Relaxed structures from a DFT study of the reaction P (second layer) + Si (top layer) → P (top layer) + Si (second layer) (direct exchange between the top two layers; the two bonded atoms swap places directly, with no adatom or vacancy to help) on clean Si(001)-2×1

They can include metastable forms and reference structures, such as a clean host or a free molecule. Learned potentials proposed many of the starting structures, and made any amorphous part.

A slab (H32PSi111, net moment 1 μB), relaxed in r2SCAN+rVV10 with the first 64 atoms held:
144
Lattice="15.3748 0 0 0 15.3748 0 0 0 22.5" pbc="T T F"
H 1.922 0.789 6
H 5.766 0.789 6
H 9.609 0.789 6
H 13.453 0.789 6
H 1.922 3.055 6
H 5.766 3.055 6
H 9.609 3.055 6
H 13.453 3.055 6
H 1.922 4.633 6
H 5.766 4.633 6
H 9.609 4.633 6
H 13.453 4.633 6
H 1.922 6.899 6
H 5.766 6.899 6
H 9.609 6.899 6
H 13.453 6.899 6
H 1.922 8.476 6
H 5.766 8.476 6
H 9.609 8.476 6
H 13.453 8.476 6
H 1.922 10.742 6
H 5.766 10.742 6
H 9.609 10.742 6
H 13.453 10.742 6
H 1.922 12.32 6
H 5.766 12.32 6
H 9.609 12.32 6
H 13.453 12.32 6
H 1.922 14.586 6
H 5.766 14.586 6
H 9.609 14.586 6
H 13.453 14.586 6
Si 1.922 1.922 6.968
Si 5.766 1.922 6.968
Si 9.609 1.922 6.968
Si 13.453 1.922 6.968
Si 1.922 5.766 6.968
Si 5.766 5.766 6.968
Si 9.609 5.766 6.968
Si 13.453 5.766 6.968
Si 1.922 9.609 6.968
Si 5.766 9.609 6.968
Si 9.609 9.609 6.968
Si 13.453 9.609 6.968
Si 1.922 13.453 6.968
Si 5.766 13.453 6.968
Si 9.609 13.453 6.968
Si 13.453 13.453 6.968
Si 0 1.922 8.327
Si 3.844 1.922 8.327
Si 7.687 1.922 8.327
Si 11.531 1.922 8.327
Si 0 5.766 8.327
Si 3.844 5.766 8.327
Si 7.687 5.766 8.327
Si 11.531 5.766 8.327
Si 0 9.609 8.327
Si 3.844 9.609 8.327
Si 7.687 9.609 8.327
Si 11.531 9.609 8.327
Si 0 13.453 8.327
Si 3.844 13.453 8.327
Si 7.687 13.453 8.327
Si 11.531 13.453 8.327
Si 3.908 0.001 9.684
Si 7.668 -0.001 9.683
Si 11.59 -0.001 9.686
Si 15.354 0.001 9.688
Si 3.857 3.843 9.682
Si 7.631 3.843 9.678
Si 11.562 3.844 9.674
Si 15.312 3.844 9.683
Si 3.908 7.686 9.683
Si 7.669 7.689 9.682
Si 11.59 7.688 9.687
Si 15.354 7.687 9.688
Si 3.861 11.531 9.687
Si 7.626 11.532 9.683
Si 11.545 11.531 9.687
Si 15.311 11.531 9.682
Si 1.952 -0.001 10.941
Si 1.891 3.842 10.942
Si 9.596 3.845 10.92
Si 1.952 7.687 10.94
Si 9.63 7.702 10.945
Si 1.89 11.531 10.941
Si 9.578 11.532 10.946
Si 9.631 15.361 10.944
Si 5.797 0.002 11.145
Si 13.476 0.002 11.15
Si 5.738 3.842 11.128
Si 13.428 3.845 11.144
Si 5.798 7.685 11.143
Si 5.74 11.532 11.144
Si 13.425 11.529 11.141
Si 13.476 7.685 11.151
Si 9.644 1.923 12.231
Si 9.639 5.766 12.233
Si 1.924 1.92 12.269
Si 1.924 5.765 12.268
Si 1.922 9.608 12.268
Si 9.601 9.616 12.277
Si 9.601 13.448 12.275
Si 1.921 13.453 12.268
Si 5.764 1.933 12.548
Si 5.763 5.752 12.545
Si 13.447 1.929 12.558
Si 13.447 5.76 12.562
Si 5.769 9.607 12.551
Si 13.453 9.612 12.555
Si 13.453 13.448 12.553
Si 5.768 13.456 12.554
Si 7.835 2.03 13.735
Si 7.83 5.658 13.736
Si 3.738 1.814 13.809
Si 11.4 1.84 13.786
Si 0.106 2.029 13.804
Si 0.108 5.657 13.807
Si 3.74 5.87 13.805
Si 11.396 5.851 13.785
Si 3.74 9.5 13.799
Si 11.42 9.518 13.803
Si 0.11 9.713 13.807
Si 7.79 9.709 13.811
Si 0.107 13.34 13.806
Si 7.792 13.358 13.812
Si 11.422 13.546 13.8
Si 3.738 13.563 13.802
Si 8.7 0.008 14.548
Si 2.854 3.843 14.542
Si 1 7.685 14.538
Si 2.864 11.53 14.537
Si 10.519 11.533 14.538
Si 0.986 15.373 14.537
Si 8.684 7.681 14.553
Si 10.68 3.845 14.756
P 8.389 3.844 15.051
Si 10.916 0.006 15.22
Si 10.902 7.684 15.217
Si 0.631 3.842 15.264
Si 3.227 7.687 15.263
Si 0.641 11.528 15.263
Si 8.298 11.533 15.267
Si 3.21 15.373 15.265

A slab (H32PSi111, net moment 1 μB), relaxed in r2SCAN+rVV10 with the first 64 atoms held:
144
Lattice="15.3748 0 0 0 15.3748 0 0 0 22.5" pbc="T T F"
H 1.922 0.789 6
H 5.766 0.789 6
H 9.609 0.789 6
H 13.453 0.789 6
H 1.922 3.055 6
H 5.766 3.055 6
H 9.609 3.055 6
H 13.453 3.055 6
H 1.922 4.633 6
H 5.766 4.633 6
H 9.609 4.633 6
H 13.453 4.633 6
H 1.922 6.899 6
H 5.766 6.899 6
H 9.609 6.899 6
H 13.453 6.899 6
H 1.922 8.476 6
H 5.766 8.476 6
H 9.609 8.476 6
H 13.453 8.476 6
H 1.922 10.742 6
H 5.766 10.742 6
H 9.609 10.742 6
H 13.453 10.742 6
H 1.922 12.32 6
H 5.766 12.32 6
H 9.609 12.32 6
H 13.453 12.32 6
H 1.922 14.586 6
H 5.766 14.586 6
H 9.609 14.586 6
H 13.453 14.586 6
Si 1.922 1.922 6.968
Si 5.766 1.922 6.968
Si 9.609 1.922 6.968
Si 13.453 1.922 6.968
Si 1.922 5.766 6.968
Si 5.766 5.766 6.968
Si 9.609 5.766 6.968
Si 13.453 5.766 6.968
Si 1.922 9.609 6.968
Si 5.766 9.609 6.968
Si 9.609 9.609 6.968
Si 13.453 9.609 6.968
Si 1.922 13.453 6.968
Si 5.766 13.453 6.968
Si 9.609 13.453 6.968
Si 13.453 13.453 6.968
Si 0 1.922 8.327
Si 3.844 1.922 8.327
Si 7.687 1.922 8.327
Si 11.531 1.922 8.327
Si 0 5.766 8.327
Si 3.844 5.766 8.327
Si 7.687 5.766 8.327
Si 11.531 5.766 8.327
Si 0 9.609 8.327
Si 3.844 9.609 8.327
Si 7.687 9.609 8.327
Si 11.531 9.609 8.327
Si 0 13.453 8.327
Si 3.844 13.453 8.327
Si 7.687 13.453 8.327
Si 11.531 13.453 8.327
Si 3.907 0 9.682
Si 7.671 0 9.685
Si 11.591 0 9.685
Si 15.355 0 9.688
Si 3.868 3.846 9.69
Si 7.628 3.844 9.685
Si 11.547 3.841 9.684
Si 15.313 3.843 9.682
Si 3.904 7.687 9.678
Si 7.662 7.687 9.677
Si 11.596 7.687 9.672
Si 15.361 7.687 9.686
Si 3.868 11.529 9.69
Si 7.628 11.531 9.685
Si 11.547 11.533 9.684
Si 15.313 11.532 9.682
Si 1.952 0.001 10.94
Si 9.637 0 10.946
Si 1.893 3.844 10.939
Si 9.583 3.834 10.947
Si 1.954 7.687 10.944
Si 9.638 7.687 10.914
Si 1.894 11.531 10.94
Si 9.583 11.54 10.947
Si 5.793 0 11.142
Si 13.476 0 11.147
Si 13.424 3.838 11.14
Si 5.783 7.688 11.135
Si 13.477 7.687 11.134
Si 13.424 11.536 11.14
Si 5.747 3.853 11.155
Si 5.747 11.522 11.155
Si 9.583 5.773 12.232
Si 9.584 9.601 12.232
Si 1.92 1.923 12.267
Si 9.605 1.916 12.281
Si 1.923 5.764 12.27
Si 1.925 9.61 12.27
Si 1.92 13.453 12.266
Si 9.604 13.458 12.279
Si 13.463 5.768 12.541
Si 13.462 9.607 12.539
Si 5.763 1.923 12.551
Si 13.445 1.922 12.561
Si 5.778 5.785 12.564
Si 5.778 9.59 12.564
Si 5.763 13.452 12.552
Si 13.445 13.453 12.56
Si 3.735 1.817 13.803
Si 11.416 1.801 13.822
Si 0.105 2.031 13.805
Si 7.784 2.039 13.812
Si 0.108 5.653 13.807
Si 7.841 5.789 13.775
Si 11.408 5.79 13.751
Si 3.74 5.877 13.807
Si 3.741 9.499 13.808
Si 7.841 9.586 13.775
Si 11.408 9.585 13.751
Si 0.108 9.717 13.805
Si 0.105 13.346 13.803
Si 7.784 13.335 13.812
Si 3.734 13.56 13.803
Si 11.415 13.573 13.821
Si 0.992 0 14.535
Si 2.853 3.847 14.538
Si 10.49 3.809 14.542
Si 0.988 7.685 14.538
Si 2.856 11.529 14.54
Si 10.488 11.565 14.54
Si 8.669 0 14.56
Si 10.574 7.688 14.872
P 8.282 7.688 15.029
Si 8.277 3.913 15.202
Si 8.277 11.462 15.205
Si 3.214 0.001 15.262
Si 10.894 0 15.284
Si 0.628 3.84 15.27
Si 3.208 7.687 15.266
Si 0.63 11.533 15.261
